Relaxed structures from a DFT study of a free-standing (100) film of 8 cation layers cut from tetragonal (P42/nmc) HfO2; indexed on a 3.6 × 3.6 × 5.2 Å cell, with 1 × (3 O replaced by 2 N) on each face per 37 Å² cell

They can include metastable forms, forms that only their symmetry keeps from distorting, and reference structures, such as a clean host or a free molecule. Many lattices were held, and may come from another functional. Learned potentials proposed many of the starting structures, and made any amorphous part.

A film (16 Hf, 4 N and 26 O atoms), relaxed in r2SCAN+rVV10:
46
Lattice="5.1571 0 0 0 7.1306 0 0 0 27.3" pbc="T T F"
O 2.553 5.399 6.99
O 1.397 1.849 7.37
Hf 2.613 3.501 7.712
O 3.842 1.688 7.768
Hf 2.536 0.079 7.885
Hf 0.184 1.985 9.145
N 1.371 3.756 9.238
O 3.968 3.845 9.173
N 1.116 0.072 9.353
O 3.638 6.611 9.485
Hf 0.16 5.369 9.816
O 3.939 1.816 10.819
Hf 2.734 3.622 11.031
Hf 2.454 0.263 11.134
O 1.33 2.022 11.132
O 1.665 5.418 11.36
O 4.36 4.825 11.482
O 3.822 7.096 12.71
Hf 5.013 1.928 12.759
O 1.242 0.265 12.935
O 3.242 3.027 12.978
Hf 0.206 5.547 13.163
O 0.808 3.591 13.338
Hf 2.796 0.092 14.582
O 4.447 1.468 14.679
O 4.059 5.277 14.69
O 1.559 5.58 14.745
Hf 2.436 3.644 14.869
O 1.825 1.705 15.2
O 0.829 3.661 16.188
Hf 0.071 1.799 16.51
O 3.543 7.023 16.483
O 3.57 3.495 16.669
Hf 4.984 5.37 16.674
O 0.912 7.08 16.914
O 1.589 1.988 18.2
O 1.515 5.059 18.235
Hf 2.492 7.038 18.259
O 4.118 1.578 18.509
N 4.035 5.491 18.604
Hf 3.028 3.552 18.728
Hf 0.492 1.863 19.859
Hf 0.434 5.184 19.904
N 1.232 7.092 20.13
O 1.679 3.503 20.31
O 4.348 3.457 20.299

A film (16 Hf, 4 N and 26 O atoms), relaxed in r2SCAN+rVV10:
46
Lattice="5.1571 0 0 0 7.1306 0 0 0 27.6" pbc="T T F"
O 2.238 1.773 7.008
O 1.233 5.348 7.244
O 3.692 5.335 7.618
Hf 2.388 3.663 7.73
Hf 2.396 7.016 7.729
Hf 5.128 5.34 9.053
O 3.735 0.302 9.198
O 3.72 3.246 9.22
N 1.126 3.591 9.273
N 1.151 7.082 9.299
Hf 0.107 1.77 9.667
O 4.108 5.358 10.89
O 1.576 1.791 11.145
Hf 2.634 3.596 11.057
Hf 2.61 7.079 11.051
O 4.117 1.742 11.287
O 1.586 5.321 11.32
O 1.045 0.033 12.877
O 3.633 3.684 12.855
Hf 5.155 5.31 12.874
O 3.655 6.978 12.898
Hf 0.042 1.806 13.045
O 1.076 3.521 12.987
O 1.49 5.368 14.614
Hf 2.524 7.082 14.556
O 1.523 1.725 14.723
O 4.07 1.912 14.703
Hf 2.568 3.578 14.727
O 4.09 5.207 14.746
O 3.604 0.018 16.314
O 0.979 3.568 16.28
Hf 5.112 1.811 16.55
Hf 5.089 5.293 16.544
O 0.988 7.098 16.456
O 3.614 3.531 16.71
Hf 2.457 7.12 17.934
N 1.414 1.807 18.301
N 1.439 5.298 18.327
O 3.987 1.457 18.403
O 4.002 5.643 18.381
Hf 2.594 3.548 18.548
Hf 0.17 1.874 19.872
Hf 0.177 5.227 19.87
O 4.03 3.554 19.983
O 1.333 3.541 20.357
O 0.328 7.116 20.592

A film (16 Hf, 4 N and 26 O atoms), relaxed in r2SCAN+rVV10:
46
Lattice="5.1571 0 0 0 7.1306 0 0 0 27.5" pbc="T T F"
O 1.122 5.512 7.016
O 3.59 5.451 7.055
N 1.511 1.924 7.288
Hf 2.332 0.023 7.447
Hf 2.341 3.824 7.525
O 4.088 0.435 8.394
Hf 4.929 5.475 8.594
N 3.867 3.528 8.9
Hf 0.175 1.979 9.027
O 1.225 3.985 9.155
O 1.458 6.896 9.193
O 1.583 1.897 10.522
O 4.284 5.922 10.509
Hf 2.766 3.544 10.799
Hf 2.677 0.093 10.939
O 4.12 1.639 10.935
O 1.86 5.314 11.294
O 4.308 3.815 12.191
Hf 0.135 5.547 12.357
O 1.296 0.268 12.498
Hf 0.054 1.952 12.715
O 1.713 3.152 12.725
O 3.842 6.998 12.893
O 1.163 5.315 14.117
O 3.941 2.206 14.298
Hf 2.374 6.941 14.4
O 1.261 1.59 14.642
Hf 2.354 3.526 14.645
O 3.546 5.193 14.923
Hf 4.975 1.706 16.15
O 0.892 3.572 16.086
O 3.353 0.352 16.2
O 0.821 6.837 16.18
Hf 4.857 5.153 16.51
O 3.53 3.226 16.747
Hf 2.157 7.012 17.819
N 0.788 1.63 18.038
N 1.229 5.139 18.231
O 3.824 5.71 18.177
Hf 2.228 3.249 18.448
O 3.136 1.24 18.976
Hf 5.071 5.113 19.74
Hf 4.916 1.705 19.773
O 3.716 3.556 19.79
O 0.997 3.323 20.207
O 0.113 6.972 20.484
